Relaxed point defects in Ti6N (P-31m)

Each is one defect in a periodic cell, named by the atoms that it adds and removes. Nearby atoms may have rearranged, and its site needn't be the most stable one. Unless it was free, the lattice is the bulk crystal's, which may come from another functional.

One interstitial P atom (N12PTi72), relaxed in r2SCAN with the lattice free:
85
Lattice="5.1342 -8.8926 -4.7824 -10.2683 0 -4.7824 5.1341 8.8926 -4.7824" pbc="T T T"
Ti -0.826 -1.448 -13.107
Ti 1.699 -0.003 -13.093
Ti -0.795 1.482 -13.089
Ti -1.733 -2.995 -10.783
Ti 0.834 -1.457 -10.802
Ti -1.677 -0.009 -10.783
Ti 3.436 -0.011 -10.797
Ti 0.85 1.432 -10.808
Ti -1.737 2.987 -10.805
N -2.567 -4.453 -9.571
N 0.003 -0.002 -9.571
N -2.567 4.44 -9.571
N -5.073 -8.878 -9.524
N 5.088 0.041 -9.524
Ti 1.605 5.799 -8.543
Ti 4.246 -4.432 -8.351
Ti -3.4 -2.995 -8.359
Ti -0.843 -1.453 -8.359
Ti -3.457 -0.009 -8.359
Ti 6.877 2.981 -8.351
Ti 4.227 4.411 -8.354
Ti -3.421 5.888 -8.351
Ti -0.858 7.468 -8.354
Ti -0.842 -7.421 -8.345
Ti -3.385 -5.903 -8.334
Ti 1.711 -5.882 -8.328
Ti -6.025 -4.44 -8.337
Ti -0.891 -4.445 -8.34
Ti 1.721 -3.003 -8.337
Ti 6.864 -3.012 -8.325
Ti -5.968 -1.457 -8.34
Ti 4.245 -1.435 -8.307
Ti 1.668 0.015 -8.334
Ti 6.798 0.003 -8.325
Ti -5.983 1.432 -8.334
Ti -0.842 1.446 -8.34
Ti 4.285 1.467 -8.311
Ti -3.397 2.987 -8.337
Ti 1.711 2.976 -8.345
Ti -6.017 4.389 -8.307
Ti -0.898 4.417 -8.328
Ti -4.251 -4.504 -6.053
Ti 0.889 -1.435 -6.053
Ti -4.339 1.482 -6.053
Ti 0.802 -7.443 -6.006
Ti -1.718 -5.921 -6.049
Ti 3.424 -5.882 -6.031
Ti 0.889 -4.432 -6.009
Ti 6.025 -4.445 -6.02
Ti -6.847 -3.005 -6.009
Ti -1.729 -3.012 -6.035
Ti 3.413 -3.003 -6.023
Ti 5.978 -1.453 -6.001
Ti -4.308 -1.448 -6.035
Ti -6.832 -0.003 -6.049
Ti -1.664 0.003 -6.035
Ti 3.467 0.015 -6.025
Ti 5.976 1.446 -6.02
Ti 0.849 1.467 -6.049
Ti -6.883 2.99 -6.025
Ti -1.743 2.981 -6.009
Ti 3.423 2.976 -6.015
Ti 0.908 4.411 -6.006
Ti 6.033 4.417 -6.031
Ti -4.243 4.452 -6.023
Ti -1.755 5.901 -6.031
Ti 3.53 5.799 -5.816
Ti 0.693 7.377 -5.816
N -2.552 -4.512 -4.835
N 2.57 -4.448 -4.789
N -5.195 0.015 -4.835
N 0.046 0.041 -4.835
N 5.132 -0.002 -4.789
N -2.57 4.445 -4.789
N 2.552 4.381 -4.742
Ti -0.693 -1.515 -3.761
Ti -3.478 0.152 -3.761
Ti 1.698 -0.011 -3.562
Ti -0.802 1.45 -3.572
Ti 1.755 -2.992 -3.546
Ti 1.718 2.972 -3.528
P -2.567 -1.486 -2.397
Ti 0.858 -1.425 -1.223
Ti 0.842 1.471 -1.232
Ti -1.655 0.152 -1.034
